Relaxed crystal structures

CaZrO3 (R-3), relaxed in HSE06:
{"group": "R-3", "cell": {"a": 5.567, "c": 15.244}, "sites": [["Ca", "6c", 0, 0, 0.3613], ["Zr", "6c", 0, 0, 0.1495], ["O", "18f", 0.3124, 0.0363, 0.2431]]}
